Relaxed surfaces of MgZr3Co8 (R3m)

Miller indices refer to the conventional cell with roughly a = 4.9 Å, c = 23.9 Å. A slab's termination, or an adsorbate's site, needn't be the most stable one. Unless it was free, the lattice is the bulk crystal's, which may come from another functional.

A (0001) slab (16 Co, 2 Mg and 6 Zr atoms, net moment 18.9 μB), relaxed in r2SCAN with the first 8 atoms held:
24
Lattice="4.877 0 0 -2.4385 4.2236 0 0 0 29.4196" pbc="T T F"
Zr 0 0 13.064
Co 0 2.816 13.471
Mg 2.439 1.408 13.94
Co 0 1.404 15.48
Co -1.223 3.522 15.48
Co 1.223 3.522 15.48
Zr 2.439 1.408 16.874
Co 0 0 17.473
Co 1.223 0.706 7.541
Co 3.654 0.706 7.541
Co 2.439 2.811 7.541
Zr 0 2.816 8.717
Co 2.439 1.408 9.528
Zr 0 0 10.012
Co -1.216 2.114 11.482
Co 1.216 2.114 11.482
Co 0 4.22 11.482
Zr 0 2.816 17.971
Co 1.209 0.698 19.493
Co 3.668 0.698 19.493
Co 2.439 2.827 19.493
Zr 0 2.816 20.971
Co 2.439 1.408 21.369
Mg 0 0 22.119

A (0001) slab (32 Co, 4 Mg and 12 Zr atoms, net moment 37.6 μB), relaxed in r2SCAN with the first 22 atoms held:
48
Lattice="4.877 0 0 0 8.4472 0 0 0 30.9598" pbc="T T F"
Co 0 1.404 13.025
Co 1.223 3.522 13.025
Co 3.654 3.522 13.025
Co 2.439 5.627 13.025
Co 1.216 7.745 13.025
Co 3.661 7.745 13.025
Zr 2.439 1.408 14.604
Zr 0 5.631 14.604
Co 0 0 15.011
Co 2.439 4.224 15.011
Mg 0 2.816 15.48
Mg 2.439 7.039 15.48
Co 1.223 0.706 17.02
Co 3.654 0.706 17.02
Co 2.439 2.812 17.02
Co 1.216 4.93 17.02
Co 3.661 4.93 17.02
Co 0 7.035 17.02
Zr 0 2.816 18.414
Zr 2.439 7.039 18.414
Co 2.439 1.408 19.013
Co 0 5.631 19.013
Mg 0 0.118 7.537
Co 2.439 0.137 8.974
Co 1.194 6.531 9.037
Co 3.683 6.531 9.037
Co 1.164 2.135 9.078
Co 3.713 2.135 9.078
Co 0 4.418 9.192
Zr 2.439 4.276 10.188
Zr 0 0.016 10.45
Co 2.439 7.052 11.026
Co 0 2.807 11.062
Zr 2.439 1.468 11.575
Zr 0 5.597 11.581
Zr 2.439 4.223 19.525
Zr 0 8.446 19.519
Co 2.439 0.005 20.99
Co 1.224 2.1 21.026
Co 3.653 2.1 21.026
Co 1.215 6.327 21.023
Co 3.662 6.327 21.023
Co 0 4.224 21.059
Zr 2.439 4.28 22.519
Zr 0 8.36 22.523
Co 0 2.725 22.911
Co 2.439 7.113 22.883
Mg 2.439 1.412 23.604

A (10-11) slab (24 Co, 3 Mg and 9 Zr atoms, net moment 28.7 μB), relaxed in r2SCAN with the first 12 atoms held:
36
Lattice="4.877 0 0 -2.4385 8.1031 0 0 0 26.7055" pbc="T T F"
Co 2.439 3.726 11.659
Zr 0 7.487 12.425
Co 1.223 1.885 12.697
Co 3.654 1.885 12.697
Co 2.439 5.932 12.704
Zr 0 4.49 12.954
Co 0 0.029 13.741
Zr 2.439 3.625 14.536
Co 0 2.253 14.783
Co -1.223 6.298 14.777
Co 1.223 6.298 14.777
Mg 2.439 0.735 15.046
Co 0 3.044 7.817
Zr 2.439 6.783 8.272
Co 0 5.242 8.508
Co 1.216 1.099 8.588
Co 3.661 1.099 8.588
Zr 2.439 3.67 8.686
Co 0 7.389 9.533
Zr 0 2.914 10.375
Co -1.238 5.583 10.582
Co 1.238 5.583 10.582
Co 2.439 1.543 10.66
Mg 0 0.011 10.899
Co 0 4.444 15.851
Zr 0 0.126 16.608
Co 0 6.642 16.83
Co 1.188 2.615 16.924
Co 3.689 2.615 16.924
Zr 2.439 5.192 17.095
Co 2.439 0.731 17.966
Zr 0 4.309 18.698
Co -1.273 6.993 18.751
Co 1.273 6.993 18.751
Co 2.439 2.899 18.894
Mg 0 1.335 19.393

A (10-14) slab (24 Co, 3 Mg and 9 Zr atoms, net moment 28.1 μB), relaxed in r2SCAN with the first 14 atoms held:
36
Lattice="4.877 0 0 0 9.7669 0 0 0 25.3115" pbc="T T F"
Zr 2.439 7.378 10.91
Mg 2.439 2.437 10.951
Co 1.216 0.024 11.79
Co 3.661 0.024 11.79
Co 1.216 4.912 11.787
Co 3.661 4.912 11.787
Zr 0 2.533 12.606
Zr 0 7.269 12.71
Co 2.439 1.245 13.52
Co 2.439 3.677 13.522
Co 2.439 6.133 13.517
Co 2.439 8.571 13.515
Zr 0 0.047 14.361
Mg 0 4.872 14.402
Mg 0 0.042 7.442
Co 1.272 2.386 8.372
Co 3.605 2.386 8.372
Co 1.263 7.426 8.479
Co 3.614 7.426 8.479
Zr 2.439 4.843 9.099
Zr 2.439 0.113 9.232
Co 0 3.737 9.985
Co 0 6.09 10.006
Co 0 1.244 10.058
Co 0 8.614 10.073
Co 1.222 7.342 15.226
Co 3.655 7.342 15.226
Co 1.242 2.477 15.281
Co 3.635 2.477 15.281
Zr 2.439 5.103 16.093
Zr 2.439 9.569 16.226
Co 0 8.7 16.763
Co 0 3.754 16.913
Co 0 6.081 16.881
Co 0 1.276 16.963
Zr 2.439 2.497 17.658

A (01-15) slab (32 Co, 4 Mg and 12 Zr atoms, net moment 38.9 μB), relaxed in r2SCAN with the first 18 atoms held:
48
Lattice="4.877 0 0 2.4385 10.641 0 0 0 27.419" pbc="T T F"
Zr 4.877 3.443 11.822
Co 4.877 7.893 11.993
Zr 2.439 1.666 12.132
Co 2.439 4.538 12.793
Co 3.654 9.866 12.792
Co 6.1 9.866 12.792
Mg 2.439 7.313 13.358
Co 4.877 1.184 13.584
Zr 4.877 5.725 13.835
Co 1.223 3.145 14.372
Co 3.654 3.145 14.372
Co 4.877 8.465 14.38
Zr 2.439 0.649 14.989
Co 2.439 5.099 15.16
Zr 2.439 9.513 15.299
Co 4.877 1.744 15.961
Co 3.661 7.072 15.959
Co 6.093 7.072 15.959
Zr 2.439 0.815 7.663
Co 2.439 3.539 8.099
Co 3.602 8.821 8.25
Co 6.152 8.821 8.25
Zr 2.439 6.213 8.567
Zr 4.877 4.149 8.75
Co 4.877 0.137 8.858
Co 4.877 7.224 9.476
Co 1.233 2.008 9.632
Co 3.644 2.008 9.632
Mg 4.877 10.105 10.251
Co 2.439 3.999 10.415
Zr 2.439 8.479 10.666
Co 3.671 5.924 11.136
Co 6.083 5.924 11.136
Co 4.877 0.613 11.258
Mg 4.877 4.536 16.513
Co 4.877 9.014 16.746
Zr 2.439 2.91 16.982
Co 2.439 5.752 17.51
Co 1.231 0.335 17.563
Co 3.646 0.335 17.563
Zr 2.439 8.637 18.248
Co 4.877 2.251 18.325
Zr 4.877 6.68 18.535
Co 1.233 4.144 19.009
Co 3.644 4.144 19.009
Co 4.877 9.506 19.038
Mg 2.439 1.673 19.685
Co 2.439 6.049 19.734

A (10-17) slab (32 Co, 4 Mg and 12 Zr atoms, net moment 38.1 μB), relaxed in r2SCAN with the first 19 atoms held:
48
Lattice="4.877 0 0 -2.4385 12.6808 0 0 0 25.1099" pbc="T T F"
Zr 0 8.412 10.536
Co 2.439 9.884 10.956
Zr 0 11.31 11.432
Co 1.216 1.19 11.622
Co 3.661 1.19 11.622
Co 2.439 7.538 11.621
Zr 0 3.826 11.725
Co 2.439 5.177 12.294
Mg 0 6.566 12.816
Co -1.223 9.175 12.946
Co 1.223 9.175 12.946
Co 2.439 2.836 12.955
Zr 2.439 11.695 13.193
Co 2.439 0.485 13.614
Zr 0 1.912 14.089
Co 1.223 4.472 14.28
Co 3.654 4.472 14.28
Co 0 10.821 14.279
Zr 2.439 7.109 14.383
Mg 2.439 12.653 7.402
Co 1.27 2.53 7.726
Co 3.607 2.53 7.726
Zr 2.439 5.098 7.815
Co 0 8.8 7.998
Co 0 6.534 8.255
Zr 2.439 8.101 8.695
Co 0 4.281 8.886
Co -1.215 10.669 8.974
Co 1.215 10.669 8.974
Zr 2.439 0.548 9.117
Co 0 1.892 9.621
Mg 2.439 3.313 10.157
Co 1.231 5.882 10.246
Co 3.646 5.882 10.246
Co 2.439 12.258 10.273
Co 0 8.507 14.948
Mg 2.439 9.856 15.459
Co 0 6.09 15.626
Co -1.195 12.432 15.593
Co 1.195 12.432 15.593
Zr 2.439 2.256 15.906
Co 0 3.814 16.302
Co 0 1.548 16.692
Zr 2.439 5.238 16.79
Co -1.23 7.752 16.814
Co 1.23 7.752 16.814
Zr 0 10.433 16.989
Co 2.439 11.787 17.37

A (02-21) slab (40 Co, 5 Mg and 15 Zr atoms, net moment 49 μB), relaxed in r2SCAN with the first 24 atoms held:
60
Lattice="4.877 0 0 -2.4385 16.0218 0 0 0 25.6447" pbc="T T F"
Co 0 1.164 10.789
Co -1.216 9.176 10.783
Co 1.216 9.176 10.783
Zr 2.439 2.553 10.907
Co 2.439 7.113 11.309
Zr 2.439 11.625 11.707
Co 1.223 5.072 11.834
Co 3.654 5.072 11.834
Co 0 13.083 11.84
Zr 2.439 14.656 11.975
Co 0 3.026 12.362
Mg 0 7.456 12.753
Co 1.216 0.979 12.886
Co 3.661 0.979 12.886
Co 2.439 8.99 12.892
Zr 0 10.378 13.011
Co 0 14.938 13.413
Zr 2.439 3.428 13.811
Co 0 4.886 13.944
Co -1.216 12.898 13.937
Co 1.216 12.898 13.937
Zr 2.439 6.46 14.078
Co 2.439 10.852 14.466
Mg 2.439 15.281 14.856
Zr 0 11.939 7.52
Co 2.439 13.122 7.701
Zr 0 15.02 7.842
Mg 2.439 7.665 8.313
Co 2.439 3.356 8.456
Co 1.214 1.272 8.71
Co 3.663 1.272 8.71
Co 0 9.377 8.724
Zr 2.439 10.667 8.811
Co 2.439 15.276 9.169
Zr 0 3.721 9.47
Co 2.439 5.277 9.733
Co -1.213 13.276 9.712
Co 1.213 13.276 9.712
Zr 0 6.816 9.937
Co 0 11.234 10.196
Mg 0 15.652 10.673
Co 2.439 0.825 14.929
Co -1.242 8.782 15.03
Co 1.242 8.782 15.03
Zr 0 2.233 15.33
Co 0 6.651 15.57
Zr 0 11.248 15.929
Co 1.213 4.609 16.024
Co 3.664 4.609 16.024
Co 2.439 12.697 16.01
Zr 0 14.31 16.226
Co 2.439 2.592 16.574
Co 1.239 0.528 17.027
Co 3.638 0.528 17.027
Co 0 8.529 17.008
Mg 2.439 6.841 17.114
Zr 2.439 9.919 17.192
Co 2.439 14.58 17.516
Co -1.232 12.453 17.987
Co 1.232 12.453 17.987

A (01-18) slab (40 Co, 5 Mg and 15 Zr atoms, net moment 48.4 μB), relaxed in r2SCAN with the first 16 atoms held:
60
Lattice="4.877 0 0 0 13.8034 0 0 0 27.2082" pbc="T T F"
Co 2.439 0.906 12.387
Co 0 4.359 12.383
Co 2.439 7.805 12.383
Co 0 11.254 12.374
Zr 0 1.715 13.522
Zr 2.439 3.516 13.628
Co 1.223 6.087 13.6
Co 3.654 6.087 13.6
Mg 2.439 10.376 13.57
Co 1.223 12.991 13.605
Co 3.654 12.991 13.605
Zr 0 8.721 13.669
Co 2.439 0.913 14.825
Co 0 4.358 14.825
Co 2.439 7.808 14.815
Co 0 11.263 14.829
Co 2.439 8.069 7.685
Co 0 11.542 7.679
Mg 2.439 3.609 8.578
Zr 0 8.675 8.631
Zr 2.439 10.627 8.569
Zr 0 1.675 8.823
Co 1.225 6.091 8.939
Co 3.652 6.091 8.939
Co 1.234 13.073 8.887
Co 3.643 13.073 8.887
Co 0 4.27 9.803
Co 2.439 0.997 9.901
Co 2.439 7.883 9.918
Co 0 11.198 9.925
Co 1.194 2.63 11.126
Co 3.683 2.63 11.126
Zr 2.439 5.096 11.103
Co 1.221 9.55 11.141
Co 3.656 9.55 11.141
Mg 0 0.001 11.188
Zr 0 6.975 11.202
Zr 2.439 12.142 11.255
Zr 2.439 12.024 15.948
Zr 0 0.063 16.017
Mg 0 6.945 16.015
Co 1.197 2.666 16.066
Co 3.68 2.666 16.066
Zr 2.439 5.228 16.114
Co 1.228 9.517 16.1
Co 3.649 9.517 16.1
Co 2.439 1 17.248
Co 0 11.192 17.256
Co 0 4.316 17.407
Co 2.439 7.927 17.409
Co 1.253 6.087 18.27
Co 3.624 6.087 18.27
Co 1.191 13.015 18.368
Co 3.686 13.015 18.368
Zr 0 1.77 18.507
Zr 0 8.557 18.481
Zr 2.439 10.627 18.642
Mg 2.439 3.637 18.738
Co 2.439 0.82 19.522
Co 0 11.293 19.575

A (11-20) slab (40 Co, 5 Mg and 15 Zr atoms, net moment 48.4 μB), relaxed in r2SCAN with the first 24 atoms held:
60
Lattice="8.4472 0 0 2.8157 7.9799 0 0 0 25.9769" pbc="T T F"
Co 2.114 1.542 11.161
Co 6.337 1.542 11.154
Co 3.522 5.526 11.154
Co 7.745 5.526 11.161
Mg 0 0.002 12.377
Co 4.22 1.542 12.377
Zr 8.447 2.936 12.377
Co 2.816 3.535 12.377
Zr 5.631 4.063 12.377
Co 9.851 5.526 12.377
Zr 5.631 7.106 12.377
Co 8.447 7.513 12.377
Co 2.114 1.542 13.593
Co 6.337 1.542 13.6
Co 3.522 5.526 13.6
Co 7.745 5.526 13.593
Mg 4.224 0.002 14.816
Co 8.443 1.542 14.816
Zr 4.224 2.936 14.816
Co 7.039 3.535 14.816
Zr 9.855 4.063 14.816
Co 5.627 5.526 14.816
Zr 9.855 7.106 14.816
Co 4.224 7.513 14.816
Mg 11.086 7.853 7.332
Zr 8.629 2.93 7.476
Zr 5.591 3.977 7.474
Zr 5.641 7.156 7.614
Co 2.928 3.536 7.745
Co 9.813 5.442 7.746
Co 4.231 1.579 7.76
Co 8.381 7.47 7.751
Co 6.418 1.605 8.521
Co 2.025 1.495 8.626
Co 7.651 5.456 8.625
Co 3.594 5.576 8.604
Co 8.425 1.543 9.879
Co 7.048 3.516 9.877
Co 5.619 5.516 9.912
Zr 9.881 7.128 9.941
Co 4.216 7.514 9.907
Mg 4.235 0.002 9.997
Zr 4.257 2.935 9.988
Zr 9.853 4.063 9.973
Co 2.046 1.51 16.028
Co 7.682 5.493 16.028
Co 3.545 5.587 16.032
Co 6.407 1.562 16.059
Co 4.183 1.542 17.186
Co 2.807 3.513 17.221
Co 9.846 5.495 17.198
Zr 5.617 7.109 17.218
Co 8.416 7.522 17.184
Zr 8.513 2.995 17.338
Zr 5.522 3.969 17.341
Mg 11.154 7.948 17.512
Co 6.213 1.501 18.338
Co 3.478 5.456 18.329
Co 7.792 5.573 18.285
Co 2.144 1.547 18.352
